Relaxed surfaces of Bi2Ge2S5 (Pnma)

Miller indices refer to the conventional cell with roughly a = 19.6 Å, b = 3.9 Å, c = 11.1 Å. A slab's termination, or an adsorbate's site, needn't be the most stable one. Unless it was free, the lattice is the bulk crystal's, which may come from another functional.

A (100) slab (8 Bi, 8 Ge and 20 S atoms), relaxed in r2SCAN with the first 18 atoms held:
36
Lattice="3.8938 0 0 0 11.329 0 0 0 33.3473" pbc="T T F"
S 0.973 9.992 12.19
Ge 0.973 3.412 12.367
S 2.92 4.88 13.195
Ge 2.92 11.241 13.223
Bi 0.973 7.222 14.1
S 0.973 2.157 14.285
S 2.92 8.673 15.112
Bi 2.92 3.78 15.615
S 0.973 5.679 16.171
S 2.92 0.014 17.177
Bi 0.973 9.444 17.732
S 0.973 3.008 18.235
S 2.92 7.821 19.062
Bi 2.92 1.558 19.247
Ge 0.973 5.576 20.125
S 0.973 10.544 20.152
Ge 2.92 9.077 20.98
S 2.92 4.327 21.158
S 2.92 5.658 7.196
Bi 0.973 7.422 7.908
S 0.973 2.522 8.106
Bi 2.92 3.853 9.156
S 2.92 9.16 9.163
Ge 0.973 0.067 10.168
S 0.973 6.397 10.26
Ge 2.92 7.892 11.07
S 2.92 1.334 11.194
S 0.973 6.998 22.153
Ge 0.973 2.228 22.278
S 2.92 0.732 23.087
Ge 2.92 5.732 23.18
S 0.973 3.495 24.185
Bi 0.973 9.518 24.191
S 2.92 8.186 25.241
Bi 2.92 1.757 25.439
S 0.973 11.322 26.151

A (301) slab (16 Bi, 16 Ge and 40 S atoms), relaxed in r2SCAN with the first 32 atoms held:
72
Lattice="3.8938 0 0 0 39.3809 0 0 0 27.0304" pbc="T T F"
Bi 0.973 18.27 11.089
S 0.973 22.309 11.643
S 0.973 2.643 11.658
S 0.973 26.301 11.795
S 0.973 30.375 11.751
Ge 2.92 32.749 11.802
S 0.973 34.434 11.829
Ge 2.92 8.932 11.923
Ge 2.92 28.775 12.012
Bi 2.92 24.228 12.123
S 0.973 38.676 12.09
Bi 2.92 36.913 12.231
S 2.92 5.761 12.257
S 0.973 16.098 12.622
Ge 0.973 12.386 12.953
S 2.92 18.999 13.056
S 0.973 10.333 13.974
Ge 2.92 16.946 14.078
S 2.92 13.234 14.409
S 0.973 23.57 14.774
Bi 0.973 31.8 14.799
Bi 0.973 5.104 14.908
S 2.92 30.037 14.94
Ge 0.973 0.557 15.018
Ge 0.973 20.4 15.107
S 2.92 3.031 15.235
S 2.92 34.279 15.201
Ge 0.973 35.963 15.228
S 2.92 38.338 15.279
S 2.92 7.023 15.387
S 2.92 26.689 15.373
Bi 2.92 11.062 15.941
Ge 0.973 2.57 7.246
S 0.973 0.56 8.299
S 2.92 3.464 8.628
S 0.973 13.698 8.978
S 2.92 20.308 9.078
Bi 0.973 22.028 9.092
Bi 0.973 34.728 9.247
Ge 0.973 10.654 9.424
Ge 0.973 30.135 9.363
S 2.92 24.527 9.49
Ge 0.973 26.182 9.477
S 2.92 32.657 9.507
S 2.92 28.578 9.574
S 2.92 36.622 9.627
S 2.92 16.937 9.66
Bi 2.92 1.302 10.192
S 0.973 8.375 10.433
Bi 2.92 14.469 10.52
Bi 0.973 5.055 10.677
S 2.92 11.175 10.866
S 0.973 18.157 16.164
Bi 2.92 24.277 16.353
Bi 0.973 14.863 16.51
S 2.92 20.957 16.597
Bi 0.973 28.03 16.839
S 0.973 12.395 17.371
S 0.973 32.091 17.403
S 0.973 0.753 17.456
S 0.973 4.805 17.541
S 0.973 36.056 17.523
Ge 2.92 3.15 17.553
Ge 2.92 18.678 17.606
Ge 2.92 38.578 17.668
Bi 2.92 33.985 17.784
Bi 2.92 7.304 17.938
S 0.973 9.024 17.952
S 2.92 15.634 18.052
S 0.973 25.868 18.402
S 2.92 28.772 18.731
Ge 2.92 26.762 19.785

A (201) slab (16 Bi, 16 Ge and 40 S atoms), relaxed in r2SCAN with the first 39 atoms held:
72
Lattice="3.8938 0 0 0 30.1516 0 0 0 31.3063" pbc="T T F"
Bi 2.92 0.785 12.227
S 2.92 13.424 12.166
S 2.92 25.625 12.151
S 0.973 2.882 12.298
S 2.92 19.708 12.384
Ge 2.92 23.416 12.764
Ge 2.92 5.27 12.981
S 0.973 6.89 13.029
Ge 2.92 9.212 13.529
Bi 2.92 17.285 13.477
S 0.973 10.861 13.875
Ge 0.973 26.611 14.43
Bi 0.973 20.871 14.61
Bi 2.92 13.218 14.741
S 0.973 29.787 14.705
S 0.973 14.976 14.937
S 0.973 24.213 15.002
S 0.973 18.345 15.147
S 2.92 2.584 15.885
S 2.92 26.868 16.031
S 2.92 5.953 16.095
Bi 0.973 7.711 16.291
S 2.92 21.293 16.328
Bi 2.92 0.058 16.422
Ge 2.92 24.47 16.602
S 2.92 10.068 17.157
Ge 0.973 11.717 17.503
Bi 0.973 3.644 17.555
S 2.92 14.039 18.003
Ge 0.973 15.659 18.051
Ge 0.973 27.665 18.268
S 0.973 1.221 18.648
S 2.92 18.047 18.734
Bi 0.973 20.144 18.805
S 0.973 7.504 18.866
S 0.973 25.455 18.881
S 2.92 3.987 19.625
S 2.92 21.938 19.64
Bi 2.92 9.298 19.701
S 0.973 21.192 7.073
S 2.92 24.191 8.388
S 2.92 27.613 8.532
Bi 2.92 21.614 8.697
Bi 0.973 29.305 8.855
S 2.92 1.56 9.688
Ge 0.973 3.185 9.995
Bi 0.973 25.174 10.054
S 2.92 5.535 10.548
Ge 0.973 7.096 10.635
Ge 0.973 19.114 10.859
S 0.973 22.812 11.212
S 2.92 9.569 11.26
Bi 0.973 11.64 11.41
S 0.973 29.133 11.41
S 0.973 16.928 11.476
S 0.973 11.352 19.782
S 2.92 28.259 19.826
Ge 2.92 1.77 20.229
Ge 2.92 13.837 20.399
S 0.973 15.395 20.485
Ge 2.92 17.742 21.038
Bi 2.92 25.9 20.98
S 0.973 19.366 21.344
Ge 0.973 5.086 21.925
Bi 2.92 21.768 22.194
Bi 0.973 29.48 22.243
S 0.973 2.703 22.438
S 0.973 23.463 22.512
S 0.973 26.91 22.644
S 2.92 5.357 23.452
S 2.92 29.964 23.885
Ge 2.92 2.991 23.985

A (302) slab (24 Bi, 24 Ge and 60 S atoms), relaxed in r2SCAN with the first 72 atoms held:
108
Lattice="3.8938 0 0 0 52.3265 0 0 0 32.0809" pbc="T T F"
Ge 0.973 0.752 11.725
Ge 2.92 28.682 11.742
S 2.92 39.234 12.108
S 0.973 30.265 12.32
S 2.92 15.957 12.432
S 0.973 48.714 12.473
S 2.92 2.978 12.553
Ge 2.92 13.502 12.655
S 2.92 45.124 12.722
Ge 0.973 4.575 12.831
Bi 2.92 36.68 12.843
Ge 2.92 42.85 13.013
S 2.92 21.786 13.126
Bi 2.92 19.209 13.297
Bi 2.92 32.474 13.513
Bi 2.92 50.37 13.556
S 2.92 6.841 13.848
S 2.92 25.09 13.816
S 0.973 0.109 13.926
S 0.973 34.186 13.958
Bi 0.973 8.906 14.218
Bi 0.973 26.802 14.261
Bi 0.973 40.068 14.477
S 0.973 37.49 14.648
Ge 0.973 16.426 14.761
Ge 2.92 2.375 14.943
Bi 0.973 22.597 14.931
S 0.973 14.152 15.052
Ge 0.973 45.774 15.119
S 0.973 3.971 15.221
S 2.92 10.562 15.301
S 0.973 43.319 15.342
S 2.92 29.011 15.454
S 0.973 20.042 15.666
S 0.973 48.879 15.844
Ge 2.92 6.198 16.049
Ge 0.973 30.594 16.032
S 2.92 40.24 16.237
S 2.92 16.75 16.415
S 0.973 7.781 16.627
S 2.92 45.8 16.739
S 0.973 26.23 16.78
S 2.92 32.821 16.86
S 2.92 22.64 17.029
Ge 2.92 43.345 16.962
Bi 2.92 14.196 17.15
Ge 0.973 34.417 17.138
Ge 2.92 20.366 17.32
S 2.92 51.628 17.433
Bi 2.92 49.051 17.604
Bi 2.92 9.99 17.82
Bi 2.92 27.886 17.863
S 2.92 2.606 18.123
S 0.973 29.951 18.233
S 2.92 36.683 18.155
S 0.973 11.702 18.265
Bi 0.973 38.749 18.525
Bi 0.973 4.318 18.568
Bi 0.973 17.584 18.784
S 0.973 15.006 18.955
Ge 0.973 46.269 19.068
Bi 0.973 0.113 19.238
Ge 2.92 32.217 19.25
Ge 0.973 23.29 19.426
S 0.973 43.995 19.359
S 0.973 33.814 19.528
S 0.973 20.835 19.649
S 2.92 40.405 19.608
S 2.92 6.527 19.761
S 0.973 49.885 19.973
Ge 0.973 8.11 20.339
Ge 2.92 36.04 20.356
S 0.973 41.483 7.061
Bi 2.92 41.657 8.73
S 2.92 44.252 8.796
S 2.92 47.628 9.422
S 2.92 29.291 9.569
Bi 0.973 31.321 9.925
Bi 0.973 49.263 9.973
Ge 0.973 38.861 10.513
Bi 0.973 44.987 10.586
S 0.973 36.608 10.814
Ge 0.973 15.889 10.888
S 2.92 32.978 10.938
S 0.973 13.456 11.105
S 2.92 51.509 11.164
S 0.973 42.479 11.389
S 0.973 18.941 11.587
S 2.92 17.829 20.495
S 2.92 46.64 20.692
S 0.973 37.609 20.916
S 2.92 23.341 20.981
S 0.973 3.756 21.131
S 2.92 10.314 21.177
Ge 2.92 20.922 21.198
S 2.92 0.182 21.268
Ge 0.973 11.887 21.503
Bi 2.92 44.133 21.495
Ge 2.92 50.256 21.568
Bi 2.92 5.42 22.104
Bi 2.92 39.854 22.108
S 0.973 7.47 22.538
S 0.973 41.489 22.657
S 0.973 44.867 23.285
Bi 0.973 47.462 23.35
Ge 2.92 9.849 23.588
S 0.973 11.375 23.836
S 2.92 47.636 25.019
